Relaxed structures from a DFT study of cyclo[CH2CH2CH2CH2CH2CH2CH2CH] adsorbed on Cu(111)

They can include metastable forms and reference structures, such as a clean host or a free molecule. Learned potentials proposed many of the starting structures, and made any amorphous part.

A slab (C8Cu64H15), relaxed in rev-vdW-DF2 with the first 32 atoms held:
87
Lattice="10.2041 0 0 -5.102 8.837 0 0 0 25" pbc="T T F"
Cu 1.276 0.736 6
Cu 3.826 0.736 6
Cu 6.378 0.736 6
Cu 8.929 0.736 6
Cu 0 2.946 6
Cu 2.551 2.946 6
Cu 5.102 2.946 6
Cu 7.653 2.946 6
Cu -1.276 5.155 6
Cu 1.275 5.155 6
Cu 3.826 5.155 6
Cu 6.378 5.155 6
Cu -2.551 7.364 6
Cu 0 7.364 6
Cu 2.551 7.364 6
Cu 5.102 7.364 6
Cu 0 0 8.083
Cu 2.551 0 8.083
Cu 5.102 0 8.083
Cu 7.653 0 8.083
Cu -1.276 2.209 8.083
Cu 1.275 2.209 8.083
Cu 3.826 2.209 8.083
Cu 6.378 2.209 8.083
Cu -2.551 4.418 8.083
Cu 0 4.418 8.083
Cu 2.551 4.418 8.083
Cu 5.102 4.418 8.083
Cu -3.827 6.628 8.083
Cu -1.276 6.628 8.083
Cu 1.276 6.628 8.083
Cu 3.826 6.628 8.083
Cu 2.513 1.49 10.148
Cu 5.073 1.492 10.143
Cu -1.309 3.694 10.148
Cu 1.243 3.695 10.14
Cu 3.797 3.701 10.139
Cu -2.584 5.907 10.144
Cu -0.03 5.909 10.143
Cu 2.524 5.913 10.144
Cu 5.068 5.914 10.147
Cu -3.862 8.119 10.147
Cu -1.308 8.118 10.145
Cu 1.249 8.117 10.145
Cu -0.052 1.481 10.177
Cu 7.635 1.483 10.17
Cu 6.351 3.692 10.155
Cu 3.793 8.15 10.189
Cu 1.246 0.75 12.192
Cu 6.312 0.746 12.181
Cu 3.789 0.757 12.203
Cu -0.017 2.991 12.183
Cu 2.521 2.971 12.199
Cu 5.058 2.967 12.207
Cu 7.611 2.981 12.21
Cu -1.312 5.182 12.207
Cu 1.238 5.175 12.202
Cu 3.791 5.169 12.201
Cu 6.34 5.174 12.211
Cu -2.583 7.377 12.202
Cu -0.047 7.378 12.203
Cu 2.508 7.371 12.191
Cu 5.068 7.381 12.202
Cu 8.87 0.789 12.454
H 1.085 0.556 14.241
H 2.787 7.419 14.241
H 7.97 2.349 14.278
C 8.527 1.393 14.413
H 6.535 0.687 14.716
H -0.074 2.774 14.699
H 5.194 7.193 14.678
C 7.53 0.507 15.17
C -0.411 1.824 15.161
C 0.823 0.93 15.263
C 2.593 7.828 15.265
H 1.67 1.577 15.551
H 1.612 7.411 15.553
C 5.118 7.321 15.78
H 7.459 0.904 16.207
H -0.717 2.093 16.197
H 5.632 6.441 16.201
C 3.645 7.237 16.205
C -4.29 8.563 16.206
H 3.393 6.17 16.32
H -3.237 8.257 16.33
H 0.477 0.05 17.21
H 3.528 7.682 17.211

A slab (C8Cu64H15), relaxed in rev-vdW-DF2 with the first 32 atoms held:
87
Lattice="10.2041 0 0 -5.102 8.837 0 0 0 25" pbc="T T F"
Cu 1.276 0.736 6
Cu 3.826 0.736 6
Cu 6.378 0.736 6
Cu 8.929 0.736 6
Cu 0 2.946 6
Cu 2.551 2.946 6
Cu 5.102 2.946 6
Cu 7.653 2.946 6
Cu -1.276 5.155 6
Cu 1.275 5.155 6
Cu 3.826 5.155 6
Cu 6.378 5.155 6
Cu -2.551 7.364 6
Cu 0 7.364 6
Cu 2.551 7.364 6
Cu 5.102 7.364 6
Cu 0 0 8.083
Cu 2.551 0 8.083
Cu 5.102 0 8.083
Cu 7.653 0 8.083
Cu -1.276 2.209 8.083
Cu 1.275 2.209 8.083
Cu 3.826 2.209 8.083
Cu 6.378 2.209 8.083
Cu -2.551 4.418 8.083
Cu 0 4.418 8.083
Cu 2.551 4.418 8.083
Cu 5.102 4.418 8.083
Cu -3.827 6.628 8.083
Cu -1.276 6.628 8.083
Cu 1.276 6.628 8.083
Cu 3.826 6.628 8.083
Cu -0.034 1.49 10.147
Cu 2.523 1.489 10.143
Cu 7.617 1.49 10.147
Cu -1.313 3.7 10.148
Cu 1.244 3.702 10.143
Cu -2.584 5.905 10.143
Cu -0.029 5.913 10.143
Cu 5.068 5.905 10.149
Cu -3.857 8.117 10.144
Cu -1.303 8.119 10.14
Cu 1.242 8.121 10.147
Cu 3.793 8.116 10.145
Cu 5.067 1.524 10.187
Cu 3.805 3.695 10.165
Cu 6.33 3.693 10.169
Cu 2.526 5.902 10.159
Cu 1.229 0.748 12.203
Cu 3.784 0.737 12.186
Cu 8.892 0.749 12.205
Cu 6.338 0.753 12.202
Cu -0.04 2.966 12.204
Cu 2.484 2.954 12.174
Cu 7.626 2.957 12.193
Cu -1.307 5.181 12.201
Cu 1.23 5.177 12.207
Cu 3.788 5.186 12.222
Cu 6.361 5.2 12.187
Cu -2.587 7.387 12.209
Cu -0.037 7.385 12.214
Cu 2.511 7.385 12.214
Cu 5.064 7.391 12.206
Cu 5.054 3.014 12.409
H 7.524 2.759 14.273
C 4.679 3.578 14.373
H 4.068 4.507 14.36
H 2.771 2.615 14.511
H 4.091 1.469 14.648
H 6.36 4.876 14.716
C 3.775 2.48 14.963
C 5.942 3.947 15.15
H 6.103 0.993 15.174
C 7.071 2.934 15.281
C 6.716 1.575 15.885
H 7.879 3.396 15.878
H 7.654 1.005 15.99
H 5.626 4.235 16.174
C 3.618 2.472 16.504
H 2.565 2.228 16.727
H 4.277 0.448 16.806
H 3.781 3.484 16.913
C 4.487 1.444 17.24
C 6.007 1.653 17.255
H 6.243 2.617 17.74
H 6.43 0.88 17.917
H 4.141 1.396 18.287

A slab (C8Cu64H15), relaxed in rev-vdW-DF2 with the first 32 atoms held:
87
Lattice="10.2041 0 0 -5.102 8.837 0 0 0 25" pbc="T T F"
Cu 1.276 0.736 6
Cu 3.826 0.736 6
Cu 6.378 0.736 6
Cu 8.929 0.736 6
Cu 0 2.946 6
Cu 2.551 2.946 6
Cu 5.102 2.946 6
Cu 7.653 2.946 6
Cu -1.276 5.155 6
Cu 1.275 5.155 6
Cu 3.826 5.155 6
Cu 6.378 5.155 6
Cu -2.551 7.364 6
Cu 0 7.364 6
Cu 2.551 7.364 6
Cu 5.102 7.364 6
Cu 0 0 8.083
Cu 2.551 0 8.083
Cu 5.102 0 8.083
Cu 7.653 0 8.083
Cu -1.276 2.209 8.083
Cu 1.275 2.209 8.083
Cu 3.826 2.209 8.083
Cu 6.378 2.209 8.083
Cu -2.551 4.418 8.083
Cu 0 4.418 8.083
Cu 2.551 4.418 8.083
Cu 5.102 4.418 8.083
Cu -3.827 6.628 8.083
Cu -1.276 6.628 8.083
Cu 1.276 6.628 8.083
Cu 3.826 6.628 8.083
Cu 7.625 1.491 10.147
Cu -1.309 3.693 10.141
Cu 1.24 3.701 10.141
Cu 3.798 3.701 10.148
Cu 6.35 3.694 10.139
Cu -2.586 5.908 10.14
Cu -0.035 5.91 10.139
Cu 2.521 5.916 10.149
Cu 5.073 5.91 10.143
Cu 1.247 8.12 10.148
Cu 3.796 8.126 10.147
Cu -0.001 1.477 10.186
Cu 2.514 1.491 10.159
Cu 5.056 1.485 10.168
Cu -3.86 8.135 10.166
Cu -1.311 8.123 10.151
Cu 3.777 0.762 12.229
Cu 6.341 0.758 12.211
Cu 8.899 0.758 12.213
Cu -0.057 2.979 12.194
Cu 2.51 3.017 12.17
Cu 5.073 2.978 12.2
Cu 7.614 2.962 12.214
Cu -1.313 5.169 12.204
Cu 1.23 5.194 12.202
Cu 3.789 5.189 12.211
Cu 6.332 5.164 12.2
Cu -2.592 7.337 12.173
Cu -0.031 7.38 12.199
Cu 2.51 7.394 12.22
Cu 5.043 7.38 12.184
Cu 1.287 0.761 12.388
H 3.448 0.736 14.15
C 2.33 0.78 14.219
H 2.256 2.947 14.266
H -3.005 7.463 14.282
C 2.01 2.092 14.939
C -3.193 8.339 14.947
H 0.923 2.174 15.115
H -4.285 8.338 15.115
H 4.661 2.098 15.169
H -0.56 8.119 15.186
C 4.287 2.036 16.209
C -0.927 8.224 16.225
C 2.782 2.365 16.252
C -2.454 8.025 16.269
H 2.648 3.437 16.473
H -2.679 6.971 16.507
H 5.8 0.649 16.845
C 4.697 0.696 16.84
H 4.833 2.824 16.754
H -0.449 7.4 16.779
H 2.308 1.83 17.09
H -2.884 8.612 17.096
H 4.39 0.715 17.902

A slab (C8Cu64H15), relaxed in rev-vdW-DF2 with the first 32 atoms held:
87
Lattice="10.2041 0 0 -5.102 8.837 0 0 0 25" pbc="T T F"
Cu 1.276 0.736 6
Cu 3.826 0.736 6
Cu 6.378 0.736 6
Cu 8.929 0.736 6
Cu 0 2.946 6
Cu 2.551 2.946 6
Cu 5.102 2.946 6
Cu 7.653 2.946 6
Cu -1.276 5.155 6
Cu 1.275 5.155 6
Cu 3.826 5.155 6
Cu 6.378 5.155 6
Cu -2.551 7.364 6
Cu 0 7.364 6
Cu 2.551 7.364 6
Cu 5.102 7.364 6
Cu 0 0 8.083
Cu 2.551 0 8.083
Cu 5.102 0 8.083
Cu 7.653 0 8.083
Cu -1.276 2.209 8.083
Cu 1.275 2.209 8.083
Cu 3.826 2.209 8.083
Cu 6.378 2.209 8.083
Cu -2.551 4.418 8.083
Cu 0 4.418 8.083
Cu 2.551 4.418 8.083
Cu 5.102 4.418 8.083
Cu -3.827 6.628 8.083
Cu -1.276 6.628 8.083
Cu 1.276 6.628 8.083
Cu 3.826 6.628 8.083
Cu 2.518 1.487 10.148
Cu 5.064 1.486 10.148
Cu 7.621 1.488 10.147
Cu 1.237 3.7 10.15
Cu 3.792 3.704 10.139
Cu 6.341 3.703 10.139
Cu 2.518 5.913 10.138
Cu 5.073 5.916 10.141
Cu -3.857 8.116 10.148
Cu -1.313 8.114 10.148
Cu 1.244 8.115 10.142
Cu 3.801 8.119 10.14
Cu -0.034 1.508 10.171
Cu -1.31 3.703 10.156
Cu -2.556 5.889 10.188
Cu -0.047 5.902 10.164
Cu 8.883 0.747 12.2
Cu 1.236 0.758 12.211
Cu 3.779 0.755 12.219
Cu 6.327 0.751 12.208
Cu -0.051 2.98 12.241
Cu 2.52 2.965 12.198
Cu 5.043 2.965 12.201
Cu 7.568 2.952 12.165
Cu 1.278 5.203 12.171
Cu 3.791 5.181 12.205
Cu 6.315 5.189 12.194
Cu -2.587 7.376 12.213
Cu -0.043 7.402 12.185
Cu 2.517 7.398 12.203
Cu 5.065 7.391 12.215
Cu -1.292 5.122 12.385
H -0.074 3.29 14.162
H 7.29 3.499 14.239
C -0.795 4.142 14.207
H 0.917 5.458 14.471
H 8.642 1.518 14.826
C -2.047 3.609 14.932
H -0.625 6.205 14.896
C -0.058 5.258 14.965
H 0.789 2.077 15.418
C 8.332 2.241 15.609
H -2.399 4.369 15.655
H 7.335 1.902 15.943
H 2.089 3.914 16.239
C 0.593 2.359 16.467
C 0.212 4.968 16.451
C -0.896 2.118 16.788
C 1.125 3.777 16.762
H 0.678 5.874 16.875
H -0.746 4.855 16.985
H 1.202 1.659 17.061
H 9.197 1.092 17.175
H -1.217 2.78 17.613
H 1.359 3.828 17.84

A slab (C8Cu64H15), relaxed in rev-vdW-DF2 with the first 32 atoms held:
87
Lattice="10.2041 0 0 -5.102 8.837 0 0 0 25" pbc="T T F"
Cu 1.276 0.736 6
Cu 3.826 0.736 6
Cu 6.378 0.736 6
Cu 8.929 0.736 6
Cu 0 2.946 6
Cu 2.551 2.946 6
Cu 5.102 2.946 6
Cu 7.653 2.946 6
Cu -1.276 5.155 6
Cu 1.275 5.155 6
Cu 3.826 5.155 6
Cu 6.378 5.155 6
Cu -2.551 7.364 6
Cu 0 7.364 6
Cu 2.551 7.364 6
Cu 5.102 7.364 6
Cu 0 0 8.083
Cu 2.551 0 8.083
Cu 5.102 0 8.083
Cu 7.653 0 8.083
Cu -1.276 2.209 8.083
Cu 1.275 2.209 8.083
Cu 3.826 2.209 8.083
Cu 6.378 2.209 8.083
Cu -2.551 4.418 8.083
Cu 0 4.418 8.083
Cu 2.551 4.418 8.083
Cu 5.102 4.418 8.083
Cu -3.827 6.628 8.083
Cu -1.276 6.628 8.083
Cu 1.276 6.628 8.083
Cu 3.826 6.628 8.083
Cu -0.033 1.496 10.147
Cu 2.519 1.489 10.144
Cu 5.072 1.491 10.144
Cu 7.627 1.496 10.144
Cu 1.241 3.701 10.147
Cu 3.794 3.7 10.146
Cu 6.351 3.699 10.145
Cu 2.514 5.908 10.148
Cu 5.074 5.911 10.143
Cu -1.308 8.113 10.148
Cu 1.244 8.115 10.141
Cu 3.798 8.12 10.139
Cu -1.31 3.731 10.189
Cu -2.568 5.902 10.169
Cu -0.05 5.9 10.176
Cu -3.853 8.112 10.154
Cu 1.238 0.758 12.211
Cu 3.79 0.764 12.205
Cu 6.342 0.759 12.202
Cu 8.894 0.753 12.201
Cu -0.032 2.965 12.199
Cu 2.519 2.959 12.204
Cu 5.056 2.961 12.205
Cu 7.608 2.955 12.195
Cu 1.248 5.168 12.193
Cu 3.791 5.176 12.204
Cu 6.316 5.165 12.182
Cu -2.594 7.399 12.207
Cu -0.017 7.409 12.181
Cu 2.523 7.391 12.196
Cu 5.059 7.386 12.207
Cu -1.329 5.208 12.453
H 7.681 2.904 14.314
H 0.965 4.872 14.278
H -2.263 6.746 14.29
C -1.638 5.832 14.408
H -0.092 7.298 14.6
H -0.168 3.173 14.672
H 6.636 4.975 14.828
C -0.369 6.353 15.11
C -2.533 4.878 15.208
C 0.899 5.494 15.203
H 1.782 6.154 15.162
C 7.981 3.379 15.28
C -0.777 2.983 15.577
H -0.734 1.891 15.721
H 7.306 2.93 16.032
H -0.664 6.655 16.139
H 1.93 3.924 16.241
H -2.565 5.278 16.244
C 1.06 4.58 16.425
C -0.158 3.719 16.782
H -0.921 4.358 17.256
H 1.325 5.199 17.3
H 0.14 2.997 17.558
